Relaxed structures from a DFT study of the Si vacancy at the C core of the basal 90° Shockley partial in SiC (P63mc)

They can include metastable forms and reference structures, such as a clean host or a free molecule. Learned potentials proposed many of the starting structures, and made any amorphous part.

The defect in the dipole's cell (C448Si447, charge -1, net moment 1 μB), relaxed in r2SCAN:
895
Lattice="19.5527 -20.1928 -1.5565 17.7566 20.1928 1.5522 0 0 12.3107" pbc="T T T"
C 17.573 -17.965 -0.013
Si 19.364 -17.342 -0.009
C 19.449 -15.448 -0.011
Si 15.935 -14.792 -0.01
Si 21.239 -14.824 -0.013
C 15.967 -12.901 -0.011
C 21.28 -12.922 -0.016
Si 14.203 -12.267 -0.009
Si 19.51 -12.287 -0.013
Si 24.855 -12.325 -0.027
C 14.202 -10.395 -0.009
C 19.52 -10.396 -0.012
C 24.867 -10.41 -0.019
Si 12.426 -9.776 -0.008
Si 17.741 -9.763 -0.01
Si 23.086 -9.762 -0.015
Si 28.432 -9.778 -0.022
C 12.41 -7.903 -0.01
C 17.722 -7.871 -0.01
C 23.078 -7.85 -0.012
C 28.442 -7.843 -0.013
Si 8.887 -7.323 -0.018
Si 14.17 -7.271 -0.008
Si 19.49 -7.24 -0.011
Si 24.86 -7.205 -0.012
Si 30.234 -7.217 -0.02
C 8.891 -5.474 -0.03
C 14.131 -5.4 -0.007
C 19.44 -5.351 -0.01
C 24.832 -5.291 -0.006
C 30.261 -5.296 -0.022
Si 5.423 -4.783 -0.005
Si 10.629 -4.809 -0.013
Si 15.873 -4.743 -0.009
Si 21.204 -4.707 -0.012
Si 32.082 -4.695 -0.011
Si 26.621 -4.624 0.029
C 10.615 -2.955 -0.008
C 5.514 -2.887 -0.004
C 15.777 -2.856 -0.006
C 21.091 -2.812 -0.015
C 32.163 -2.788 -0.015
Si 3.806 -2.228 0.018
Si 8.924 -2.212 0.012
Si 13.983 -2.246 -0.012
Si 19.269 -2.198 -0.011
Si 24.645 -2.117 0.009
Si 30.375 -2.111 -0.029
C 13.785 -0.368 0.013
C 19.063 -0.312 -0.009
C 36.01 -0.304 -0.004
C 26.567 -2.687 0.089
C 4.098 -0.342 0.053
Si 6.005 0.255 0.111
Si 27.17 0.539 0.37
Si 9.293 -0.02 1.227
Si 25.081 0.537 1.401
C 8.936 1.982 1.369
C 20.225 -17.98 1.532
Si 22.033 -17.364 1.534
C 22.114 -15.467 1.525
C 16.802 -15.431 1.527
Si 23.917 -14.856 1.515
Si 18.58 -14.807 1.526
C 13.323 -12.877 1.53
C 18.62 -12.911 1.526
C 23.951 -12.944 1.515
Si 16.854 -12.278 1.527
Si 22.177 -12.298 1.522
C 11.547 -10.401 1.532
C 16.858 -10.395 1.527
C 22.191 -10.397 1.524
C 27.538 -10.425 1.515
Si 9.772 -9.792 1.532
Si 15.082 -9.769 1.53
Si 20.408 -9.762 1.526
Si 25.762 -9.765 1.52
C 9.764 -7.928 1.526
C 15.062 -7.888 1.529
C 20.393 -7.863 1.528
C 25.763 -7.84 1.526
Si 11.525 -7.298 1.529
Si 16.823 -7.252 1.529
Si 22.169 -7.228 1.527
Si 27.55 -7.197 1.531
C 6.25 -5.449 1.536
C 11.501 -5.433 1.529
C 16.774 -5.369 1.53
C 22.122 -5.333 1.528
C 27.559 -5.275 1.544
Si 8.027 -4.877 1.501
Si 13.241 -4.775 1.53
Si 18.527 -4.724 1.528
Si 23.895 -4.679 1.53
Si 29.386 -4.662 1.531
C 8.049 -3.057 1.462
C 2.895 -2.864 1.55
C 13.17 -2.895 1.537
C 18.416 -2.833 1.529
C 23.78 -2.783 1.533
C 29.456 -2.763 1.533
Si 11.398 -2.302 1.528
Si 16.609 -2.215 1.532
Si 21.942 -2.175 1.528
Si 33.117 -2.176 1.528
C 11.125 -0.439 1.537
C 1.356 -0.316 1.546
C 16.396 -0.331 1.548
C 21.699 -0.292 1.525
C 33.358 -0.282 1.501
Si 19.897 0.329 1.533
Si 35.16 0.336 1.525
Si 29.925 0.395 1.524
C 3.345 2.192 1.549
C 14.38 2.171 1.533
C 19.728 2.222 1.534
C 24.912 2.389 1.549
Si 10.728 2.682 1.477
Si 5.172 2.788 1.544
Si 16.148 2.814 1.533
Si 21.47 2.867 1.535
Si 31.854 2.896 1.545
C 10.668 4.608 1.512
C 5.242 4.687 1.53
C 16.065 4.707 1.533
C 21.397 4.753 1.543
C 31.917 4.783 1.544
Si 7.059 5.264 1.486
Si 12.453 5.281 1.523
Si 17.834 5.352 1.537
C 7.078 7.2 1.513
C 12.435 7.202 1.532
C 17.796 7.25 1.541
C 28.425 7.33 1.546
Si 10.648 7.827 1.525
Si 16.008 7.862 1.537
Si 21.342 7.894 1.545
C 10.655 9.753 1.534
C 16.006 9.76 1.541
C 21.331 9.773 1.545
C 26.644 9.789 1.547
Si 14.227 10.391 1.539
Si 19.56 10.401 1.545
Si 24.869 10.4 1.548
C 14.251 12.301 1.545
C 19.576 12.293 1.549
C 24.87 12.269 1.548
Si 16.04 12.926 1.547
Si 6.373 -2.354 1.573
Si 27.663 -2.095 1.606
Si 3.173 0.302 1.56
Si 14.559 0.276 1.557
C 30.08 2.29 1.559
Si 26.662 2.996 1.602
C 26.664 4.852 1.575
Si 23.147 5.41 1.551
Si 28.424 5.465 1.55
C 23.119 7.29 1.55
Si 26.65 7.928 1.553
Si 21.354 12.912 1.551
C 16.097 14.821 1.552
C 21.399 14.796 1.554
Si 17.894 15.45 1.555
C 18.006 17.347 1.561
Si 16.257 17.993 1.556
C 28.155 -0.24 1.737
C 6.747 -0.525 1.806
C 8.252 -0.56 2.621
Si 8.79 -2.38 2.988
Si 24.686 -2.121 3.041
C 30.818 -0.25 3.015
C 24.416 -0.237 2.997
Si 22.559 0.361 3.043
Si 7.932 2.67 2.953
C 7.951 4.607 3.009
Si 9.754 5.247 3.045
C 17.569 -17.964 3.065
Si 19.36 -17.341 3.068
C 19.447 -15.448 3.065
Si 15.946 -14.779 3.067
Si 21.237 -14.823 3.062
C 15.974 -12.894 3.068
C 21.279 -12.921 3.061
Si 14.205 -12.27 3.07
Si 19.509 -12.287 3.064
Si 24.855 -12.32 3.051
C 14.204 -10.398 3.07
C 19.519 -10.396 3.066
C 24.867 -10.406 3.059
Si 12.429 -9.782 3.068
Si 17.74 -9.764 3.067
Si 23.085 -9.761 3.062
Si 28.431 -9.775 3.058
C 12.414 -7.913 3.064
C 17.72 -7.873 3.068
C 23.078 -7.849 3.065
C 28.442 -7.842 3.07
Si 8.883 -7.333 3.067
Si 14.171 -7.275 3.067
Si 19.489 -7.241 3.067
Si 24.86 -7.206 3.065
Si 30.234 -7.216 3.072
C 8.879 -5.481 3.057
C 14.132 -5.402 3.066
C 19.438 -5.352 3.067
C 24.835 -5.294 3.066
C 30.263 -5.296 3.083
Si 5.409 -4.811 3.088
Si 10.617 -4.821 3.064
Si 15.873 -4.742 3.068
Si 21.201 -4.709 3.066
Si 32.089 -4.703 3.075
Si 26.624 -4.626 3.073
C 5.485 -2.935 3.109
C 10.57 -2.934 3.07
C 15.771 -2.851 3.071
C 21.085 -2.816 3.066
C 32.183 -2.806 3.08
C 26.575 -2.692 3.077
Si 3.781 -2.244 3.098
Si 13.974 -2.247 3.077
Si 19.266 -2.198 3.067
Si 30.413 -2.115 3.07
C 13.685 -0.369 3.117
C 3.964 -0.348 3.116
C 19.053 -0.314 3.064
C 36.001 -0.303 3.074
Si 11.787 0.209 3.142
Si 0.507 0.321 3.09
Si 17.248 0.31 3.071
Si 32.562 0.36 3.052
C 6.052 2.123 3.07
C 11.648 2.103 3.063
C 17.073 2.204 3.069
C 22.357 2.249 3.076
C 32.706 2.256 3.077
C 27.525 2.379 3.148
Si 13.443 2.766 3.068
Si 18.825 2.843 3.07
Si 24.071 2.934 3.099
Si 34.48 2.872 3.077
Si 29.275 3.002 3.094
C 13.37 4.668 3.067
C 18.741 4.731 3.075
C 24.031 4.806 3.101
C 29.298 4.855 3.084
Si 15.15 5.325 3.071
Si 20.5 5.377 3.08
Si 31.067 5.441 3.083
Si 25.782 5.452 3.109
C 9.755 7.184 3.064
C 15.118 7.231 3.076
C 20.464 7.266 3.083
C 25.77 7.319 3.095
Si 7.977 7.84 3.057
Si 13.327 7.844 3.072
Si 18.682 7.879 3.08
Si 23.994 7.913 3.089
Si 29.309 7.929 3.086
C 13.329 9.755 3.077
C 18.673 9.767 3.082
C 23.984 9.78 3.086
Si 11.55 10.404 3.074
Si 16.898 10.396 3.081
Si 22.211 10.398 3.086
C 11.568 12.332 3.081
C 16.92 12.296 3.085
C 22.216 12.276 3.089
Si 13.366 12.943 3.082
Si 18.702 12.92 3.088
Si 23.988 12.88 3.087
C 13.412 14.845 3.085
C 18.757 14.81 3.093
Si 20.545 15.435 3.095
Si 15.223 15.464 3.09
C 15.328 17.363 3.091
Si 18.917 17.98 3.099
Si 5.757 0.238 3.172
Si 27.875 0.566 3.442
Si 8.316 0.203 4.361
Si 29.969 0.541 4.472
C 8.785 2.069 4.503
C 20.219 -17.978 4.606
Si 22.024 -17.358 4.607
C 22.112 -15.463 4.6
C 16.8 -15.433 4.606
Si 18.58 -14.809 4.606
Si 23.914 -14.848 4.589
C 13.321 -12.885 4.609
C 18.62 -12.912 4.605
C 23.95 -12.939 4.59
Si 16.854 -12.278 4.607
Si 22.176 -12.296 4.598
C 11.549 -10.402 4.609
C 16.858 -10.395 4.607
C 22.19 -10.396 4.602
C 27.537 -10.423 4.594
Si 9.772 -9.797 4.611
Si 15.082 -9.768 4.608
Si 20.408 -9.761 4.604
Si 25.761 -9.763 4.599
C 9.764 -7.936 4.606
C 15.061 -7.887 4.608
C 20.394 -7.861 4.605
C 25.762 -7.837 4.604
Si 11.528 -7.313 4.601
Si 16.823 -7.252 4.607
Si 22.171 -7.225 4.604
Si 27.545 -7.188 4.61
C 6.254 -5.457 4.621
C 11.508 -5.454 4.595
C 16.774 -5.369 4.607
C 22.129 -5.327 4.605
C 27.537 -5.251 4.623
Si 8.02 -4.866 4.595
Si 13.247 -4.791 4.607
Si 18.527 -4.725 4.606
Si 23.906 -4.672 4.603
Si 29.34 -4.611 4.608
C 8.047 -3.014 4.569
C 2.887 -2.862 4.638
C 13.18 -2.914 4.61
C 18.416 -2.833 4.606
C 23.815 -2.768 4.595
C 29.339 -2.635 4.605
Si 11.407 -2.361 4.633
Si 6.37 -2.292 4.646
Si 16.612 -2.215 4.608
Si 21.955 -2.173 4.597
Si 33.128 -2.177 4.61
C 1.35 -0.316 4.643
C 16.409 -0.331 4.607
C 21.702 -0.292 4.572
C 33.36 -0.284 4.607
Si 14.589 0.282 4.614
Si 19.901 0.329 4.59
Si 35.159 0.336 4.617
Si 25.121 0.388 4.597
C 3.356 2.19 4.634
C 14.397 2.176 4.602
C 19.725 2.222 4.607
C 24.959 2.288 4.631
C 30.138 2.392 4.622
Si 10.678 2.667 4.582
Si 5.193 2.781 4.627
Si 16.16 2.82 4.606
Si 21.464 2.868 4.612
Si 31.889 2.939 4.618
C 10.65 4.605 4.595
C 5.248 4.685 4.609
C 16.071 4.711 4.61
C 21.395 4.755 4.618
C 31.937 4.811 4.62
Si 7.062 5.275 4.574
Si 12.447 5.281 4.603
Si 17.838 5.355 4.614
Si 23.141 5.422 4.627
Si 28.425 5.454 4.633
C 7.078 7.207 4.594
C 12.433 7.204 4.61
C 17.799 7.252 4.618
C 23.116 7.297 4.627
C 28.425 7.322 4.627
Si 10.649 7.837 4.604
Si 16.011 7.865 4.615
Si 21.339 7.895 4.624
Si 26.651 7.925 4.631
C 10.655 9.759 4.612
C 16.006 9.762 4.618
C 21.328 9.772 4.625
C 26.644 9.785 4.625
Si 14.227 10.396 4.616
Si 19.557 10.399 4.623
Si 24.868 10.395 4.626
C 14.251 12.305 4.621
C 19.571 12.289 4.627
C 24.865 12.263 4.626
Si 16.041 12.927 4.624
Si 21.346 12.904 4.629
C 16.096 14.823 4.628
C 21.387 14.784 4.635
Si 17.894 15.451 4.632
C 18.006 17.35 4.637
Si 16.255 17.993 4.632
Si 27.382 -2.066 4.672
C 6.56 -0.397 4.729
Si 3.168 0.3 4.67
Si 26.668 2.977 4.675
C 26.662 4.839 4.651
C 11.003 -0.533 4.824
C 26.896 -0.233 4.798
C 9.461 -0.556 5.57
Si 8.978 -2.376 6.024
C 17.573 -17.965 6.142
Si 19.363 -17.342 6.146
C 19.449 -15.448 6.144
Si 15.936 -14.792 6.145
Si 21.239 -14.823 6.141
C 15.967 -12.902 6.145
C 21.28 -12.921 6.139
Si 14.204 -12.269 6.146
Si 19.51 -12.287 6.142
Si 24.853 -12.32 6.131
C 14.203 -10.397 6.147
C 19.519 -10.395 6.143
C 24.865 -10.406 6.137
Si 12.428 -9.78 6.149
Si 17.741 -9.763 6.145
Si 23.084 -9.76 6.14
Si 28.432 -9.775 6.135
C 12.411 -7.909 6.148
C 17.721 -7.872 6.145
C 23.077 -7.849 6.143
C 28.442 -7.842 6.143
Si 8.883 -7.335 6.145
Si 14.17 -7.275 6.148
Si 19.49 -7.24 6.144
Si 24.86 -7.204 6.144
Si 30.234 -7.216 6.136
C 8.889 -5.487 6.132
C 14.132 -5.401 6.149
C 19.44 -5.351 6.144
C 24.832 -5.29 6.149
C 30.261 -5.296 6.134
Si 15.876 -4.745 6.147
Si 21.204 -4.707 6.143
Si 32.082 -4.695 6.144
C 15.779 -2.856 6.148
C 21.093 -2.812 6.138
C 32.164 -2.787 6.14
Si 19.272 -2.197 6.141
Si 30.376 -2.111 6.127
C 19.072 -0.312 6.137
C 24.237 -0.261 6.101
C 30.641 -0.217 6.079
Si 17.258 0.311 6.143
Si 22.493 0.352 6.124
Si 32.495 0.37 6.125
C 11.69 2.118 6.119
C 17.075 2.204 6.145
C 22.348 2.248 6.147
Si 7.948 2.716 6.086
Si 13.467 2.787 6.135
Si 18.828 2.842 6.149
C 7.953 4.636 6.117
C 13.382 4.683 6.142
Si 9.757 5.268 6.131
Si 15.158 5.333 6.147
C 9.756 7.198 6.142
Si 7.976 7.846 6.139
Si 13.331 7.849 6.149
Si 10.648 -4.877 6.152
Si 5.412 -4.797 6.159
Si 26.621 -4.624 6.184
C 10.656 -3.052 6.157
C 5.49 -2.913 6.173
C 26.567 -2.687 6.245
Si 13.99 -2.251 6.152
Si 3.788 -2.23 6.184
Si 24.645 -2.117 6.164
C 13.793 -0.366 6.158
C 4.031 -0.338 6.234
C 36.006 -0.304 6.152
Si 11.989 0.223 6.201
Si 0.493 0.323 6.17
C 6.083 2.15 6.184
C 32.695 2.257 6.156
C 27.514 2.357 6.227
Si 24.066 2.938 6.153
Si 34.477 2.868 6.158
Si 29.266 2.95 6.177
C 18.743 4.731 6.154
C 24.028 4.808 6.159
C 29.291 4.824 6.171
Si 20.501 5.376 6.158
Si 25.782 5.45 6.183
Si 31.061 5.43 6.161
C 15.123 7.236 6.153
C 20.464 7.266 6.162
C 25.77 7.317 6.172
Si 18.682 7.879 6.159
Si 23.994 7.911 6.168
Si 29.309 7.929 6.163
C 13.332 9.757 6.154
C 18.672 9.767 6.162
C 23.984 9.778 6.166
Si 11.553 10.401 6.154
Si 16.897 10.396 6.16
Si 22.211 10.397 6.165
C 11.574 12.322 6.16
C 16.918 12.296 6.164
C 22.216 12.275 6.167
Si 13.369 12.94 6.163
Si 18.7 12.92 6.167
Si 23.99 12.874 6.168
C 13.418 14.842 6.168
C 18.753 14.81 6.172
Si 20.54 15.435 6.177
Si 15.226 15.463 6.169
C 15.335 17.362 6.172
Si 18.911 17.981 6.183
Si 5.904 0.258 6.299
Si 27.17 0.539 6.525
Si 9.416 0.222 7.42
C 8.093 -2.965 7.596
Si 25.08 0.537 7.557
C 8.965 2.097 7.565
C 20.221 -17.979 7.689
Si 22.028 -17.36 7.69
C 22.112 -15.465 7.682
C 16.802 -15.431 7.683
Si 23.914 -14.853 7.673
Si 18.58 -14.807 7.682
C 13.323 -12.877 7.686
C 18.62 -12.911 7.681
C 23.949 -12.942 7.673
Si 16.854 -12.278 7.682
Si 22.176 -12.297 7.678
C 11.547 -10.4 7.69
C 16.858 -10.396 7.683
C 22.19 -10.397 7.68
C 27.539 -10.424 7.673
Si 9.771 -9.79 7.692
Si 15.082 -9.77 7.686
Si 20.408 -9.762 7.682
Si 25.761 -9.765 7.677
C 9.763 -7.924 7.69
C 15.063 -7.889 7.686
C 20.392 -7.863 7.683
C 25.763 -7.84 7.682
Si 11.53 -7.309 7.695
Si 16.824 -7.253 7.685
Si 22.169 -7.228 7.682
Si 27.55 -7.197 7.687
C 11.511 -5.453 7.7
C 6.268 -5.429 7.694
C 16.776 -5.37 7.685
C 22.122 -5.333 7.683
C 27.559 -5.275 7.7
Si 8.043 -4.828 7.656
Si 13.244 -4.777 7.69
Si 18.53 -4.725 7.683
Si 23.895 -4.679 7.686
Si 29.386 -4.662 7.687
C 2.89 -2.865 7.715
C 13.176 -2.893 7.692
C 18.423 -2.834 7.681
C 23.78 -2.784 7.688
C 29.456 -2.763 7.688
Si 6.385 -2.32 7.711
Si 11.402 -2.301 7.688
Si 16.62 -2.215 7.686
Si 21.942 -2.175 7.683
Si 33.117 -2.176 7.684
C 11.18 -0.419 7.722
C 1.336 -0.315 7.712
C 16.43 -0.331 7.683
C 21.699 -0.292 7.68
C 33.358 -0.282 7.657
Si 3.141 0.308 7.729
Si 14.617 0.283 7.698
Si 19.898 0.328 7.686
Si 35.158 0.336 7.682
Si 29.925 0.395 7.68
C 3.332 2.199 7.702
C 14.398 2.177 7.678
C 19.728 2.222 7.689
C 30.081 2.29 7.714
C 24.911 2.389 7.705
Si 10.763 2.748 7.655
Si 5.155 2.809 7.689
Si 16.16 2.821 7.685
Si 21.47 2.867 7.691
Si 31.855 2.896 7.7
C 5.236 4.703 7.683
C 10.687 4.65 7.668
C 16.071 4.713 7.688
C 21.397 4.753 7.698
C 31.918 4.782 7.7
C 26.664 4.852 7.731
Si 7.054 5.285 7.66
Si 12.468 5.304 7.682
Si 17.838 5.355 7.693
Si 23.147 5.41 7.707
Si 28.425 5.465 7.706
C 7.076 7.213 7.678
C 12.442 7.216 7.687
C 17.799 7.252 7.697
C 23.12 7.289 7.707
C 28.425 7.33 7.702
Si 10.651 7.835 7.687
Si 16.011 7.865 7.695
Si 21.342 7.893 7.703
Si 26.65 7.926 7.71
C 10.656 9.758 7.692
C 16.006 9.762 7.698
C 21.33 9.772 7.704
C 26.644 9.787 7.705
Si 14.227 10.393 7.697
Si 19.558 10.399 7.702
Si 24.868 10.396 7.706
C 14.251 12.302 7.702
C 19.573 12.291 7.705
C 24.866 12.263 7.706
Si 16.04 12.926 7.704
Si 21.35 12.907 7.707
C 16.096 14.821 7.708
C 21.391 14.788 7.713
Si 17.893 15.45 7.712
C 18.003 17.347 7.72
Si 16.255 17.993 7.712
Si 27.663 -2.095 7.761
Si 26.661 2.996 7.757
C 6.721 -0.484 7.913
C 28.155 -0.24 7.892
C 8.259 -0.421 8.777
Si 7.906 2.655 9.114
C 17.568 -17.964 9.223
Si 19.36 -17.34 9.226
C 19.446 -15.447 9.222
Si 15.946 -14.778 9.223
Si 21.236 -14.823 9.22
C 15.974 -12.894 9.223
C 21.278 -12.921 9.217
Si 14.205 -12.27 9.226
Si 19.508 -12.287 9.22
Si 24.856 -12.324 9.209
C 14.204 -10.397 9.226
C 19.519 -10.396 9.221
C 24.867 -10.409 9.215
Si 12.43 -9.78 9.229
Si 17.74 -9.764 9.223
Si 23.086 -9.762 9.218
Si 28.432 -9.777 9.215
C 12.416 -7.912 9.229
C 17.721 -7.873 9.224
C 23.078 -7.85 9.221
C 28.442 -7.842 9.226
Si 8.883 -7.303 9.225
Si 14.173 -7.272 9.225
Si 19.489 -7.241 9.222
Si 24.861 -7.206 9.221
Si 30.234 -7.217 9.229
C 8.879 -5.437 9.216
C 14.136 -5.401 9.224
C 19.438 -5.353 9.223
C 24.835 -5.294 9.222
C 30.263 -5.296 9.238
Si 5.424 -4.787 9.243
Si 10.623 -4.793 9.22
Si 15.877 -4.742 9.224
Si 21.202 -4.709 9.222
Si 32.088 -4.703 9.23
Si 26.624 -4.626 9.229
C 10.581 -2.918 9.213
C 15.785 -2.855 9.224
C 21.086 -2.817 9.221
C 32.182 -2.806 9.235
C 26.575 -2.692 9.232
Si 8.838 -2.259 9.156
Si 13.993 -2.24 9.234
Si 19.268 -2.199 9.223
Si 24.686 -2.121 9.197
Si 30.413 -2.115 9.226
C 13.796 -0.361 9.224
C 19.056 -0.316 9.219
C 30.818 -0.25 9.171
C 35.997 -0.302 9.234
C 24.414 -0.237 9.153
Si 17.255 0.308 9.227
Si 22.556 0.361 9.2
Si 32.561 0.36 9.209
C 11.692 2.105 9.193
C 6.021 2.155 9.202
C 17.075 2.203 9.224
C 22.356 2.249 9.232
C 32.706 2.256 9.233
Si 13.462 2.772 9.221
Si 18.826 2.843 9.226
Si 34.481 2.872 9.233
Si 29.275 3.002 9.249
C 7.95 4.598 9.18
C 13.381 4.673 9.22
C 18.742 4.731 9.231
C 29.298 4.855 9.24
Si 9.752 5.239 9.21
Si 15.156 5.329 9.229
Si 20.5 5.377 9.236
Si 31.067 5.441 9.239
C 9.754 7.181 9.222
C 15.121 7.234 9.232
C 20.464 7.267 9.24
Si 7.978 7.842 9.22
Si 13.327 7.843 9.232
Si 18.683 7.88 9.237
Si 23.994 7.914 9.247
Si 29.308 7.929 9.242
C 13.329 9.755 9.236
C 18.673 9.768 9.24
C 23.985 9.781 9.245
Si 11.551 10.404 9.233
Si 16.898 10.397 9.238
Si 22.214 10.402 9.243
C 11.568 12.332 9.238
C 16.92 12.296 9.242
C 22.223 12.284 9.245
Si 13.366 12.943 9.239
Si 18.702 12.921 9.245
Si 23.997 12.892 9.244
C 13.412 14.845 9.242
Si 15.222 15.464 9.246
C 15.327 17.363 9.248
C 5.515 -2.908 9.258
Si 3.795 -2.237 9.252
C 3.971 -0.342 9.273
Si 11.933 0.201 9.287
Si 0.5 0.322 9.254
Si 5.759 0.281 9.294
C 27.525 2.38 9.304
Si 24.071 2.933 9.255
C 24.031 4.806 9.257
Si 25.782 5.452 9.265
C 25.77 7.319 9.252
C 18.756 14.811 9.251
Si 20.544 15.435 9.254
Si 18.912 17.981 9.26
Si 27.875 0.566 9.597
C 8.083 0.301 10.171
Si 29.968 0.541 10.628
C 8.666 1.793 10.595
Si 23.915 -14.856 10.748
C 23.949 -12.945 10.748
C 27.539 -10.428 10.749
C 21.699 -0.293 10.73
Si 10.673 2.537 10.714
C 10.628 4.541 10.741
Si 7.062 5.26 10.734
C 20.222 -17.977 10.763
Si 22.029 -17.359 10.766
C 22.112 -15.465 10.757
C 16.8 -15.433 10.762
Si 18.579 -14.808 10.762
C 13.32 -12.884 10.764
C 18.619 -12.912 10.76
Si 16.854 -12.277 10.763
Si 22.177 -12.298 10.755
C 11.547 -10.399 10.766
C 16.858 -10.395 10.763
C 22.191 -10.397 10.757
Si 9.773 -9.789 10.764
Si 15.082 -9.767 10.764
Si 20.409 -9.761 10.759
Si 25.762 -9.766 10.754
C 9.765 -7.924 10.756
C 15.063 -7.886 10.764
C 20.394 -7.861 10.761
C 25.762 -7.839 10.76
Si 11.526 -7.291 10.76
Si 16.824 -7.252 10.763
Si 22.172 -7.226 10.76
Si 27.545 -7.189 10.765
C 6.28 -5.42 10.773
C 11.502 -5.426 10.756
C 16.775 -5.37 10.764
C 22.129 -5.328 10.761
C 27.536 -5.251 10.778
Si 8.047 -4.787 10.763
Si 13.246 -4.772 10.761
Si 18.528 -4.725 10.762
Si 23.906 -4.672 10.759
Si 29.34 -4.612 10.763
C 2.897 -2.858 10.789
C 8.107 -2.891 10.754
C 13.177 -2.91 10.761
C 18.419 -2.834 10.763
C 23.814 -2.768 10.751
C 29.338 -2.635 10.76
Si 11.4 -2.257 10.76
Si 6.421 -2.23 10.775
Si 16.615 -2.217 10.765
Si 21.953 -2.173 10.754
Si 33.128 -2.177 10.766
Si 27.382 -2.066 10.828
C 11.212 -0.473 10.78
C 1.361 -0.315 10.8
C 6.756 -0.292 10.787
C 16.421 -0.333 10.768
C 33.358 -0.283 10.764
Si 3.185 0.303 10.825
Si 14.602 0.274 10.773
Si 19.895 0.327 10.75
Si 35.156 0.337 10.775
Si 25.121 0.388 10.753
C 3.352 2.192 10.789
C 14.401 2.172 10.76
C 19.723 2.221 10.765
C 24.959 2.287 10.786
C 30.138 2.392 10.778
Si 5.184 2.781 10.778
Si 16.159 2.816 10.764
Si 21.463 2.867 10.768
Si 31.888 2.939 10.774
Si 26.668 2.977 10.831
C 5.245 4.683 10.767
C 16.072 4.709 10.766
C 21.394 4.754 10.775
C 26.662 4.839 10.806
C 31.937 4.812 10.776
Si 12.435 5.25 10.756
Si 17.838 5.354 10.771
Si 23.14 5.423 10.783
Si 28.424 5.455 10.789
C 7.078 7.198 10.753
C 12.425 7.186 10.764
C 17.799 7.251 10.774
C 23.115 7.298 10.784
C 28.424 7.323 10.783
Si 10.646 7.827 10.762
Si 16.011 7.864 10.772
Si 21.34 7.898 10.78
Si 26.651 7.926 10.788
C 10.655 9.754 10.769
C 16.006 9.761 10.775
C 21.33 9.777 10.781
C 26.643 9.787 10.782
Si 14.227 10.394 10.774
Si 19.559 10.402 10.78
Si 24.871 10.403 10.782
C 14.251 12.304 10.778
C 19.577 12.293 10.783
C 24.871 12.276 10.782
Si 16.04 12.927 10.78
Si 21.354 12.912 10.785
C 16.096 14.823 10.784
C 21.4 14.794 10.791
Si 17.894 15.452 10.789
C 18.003 17.35 10.796
Si 16.253 17.994 10.79
C 26.896 -0.233 10.953
C 30.64 -0.217 12.235
Si 7.93 2.604 12.203
C 24.237 -0.261 12.256
Si 11.94 0.193 12.274
Si 0.5 0.323 12.324
Si 17.244 0.308 12.311
Si 22.493 0.351 12.28
Si 32.494 0.371 12.281
C 6.072 2.137 12.339
C 11.688 2.09 12.273
C 17.07 2.202 12.307
C 22.348 2.248 12.303
C 32.694 2.257 12.312
Si 13.454 2.768 12.288
Si 18.824 2.84 12.307
Si 24.065 2.938 12.308
Si 34.476 2.869 12.314
Si 29.266 2.951 12.332
C 7.958 4.571 12.25
C 13.375 4.667 12.296
C 18.741 4.729 12.31
C 24.028 4.808 12.315
C 29.291 4.824 12.326
Si 9.75 5.223 12.276
Si 15.151 5.325 12.301
Si 20.5 5.375 12.314
Si 31.061 5.431 12.317
Si 25.782 5.45 12.338
C 9.754 7.172 12.295
C 15.119 7.23 12.307
C 20.464 7.266 12.317
C 25.769 7.318 12.327
Si 7.979 7.836 12.292
Si 13.325 7.836 12.303
Si 18.682 7.879 12.314
Si 23.994 7.914 12.323
Si 29.308 7.931 12.319
C 13.33 9.749 12.308
C 18.673 9.768 12.317
C 23.986 9.782 12.32
Si 11.553 10.397 12.308
Si 16.898 10.396 12.315
Si 22.216 10.405 12.32
C 11.574 12.32 12.315
C 16.92 12.297 12.319
C 22.227 12.289 12.323
Si 13.368 12.94 12.318
Si 18.703 12.922 12.321
Si 24.004 12.899 12.323
C 13.417 14.842 12.323
C 18.757 14.812 12.326
Si 20.546 15.44 12.33
Si 15.225 15.463 12.324
C 15.334 17.362 12.328
Si 18.917 17.982 12.338
C 27.514 2.357 12.382
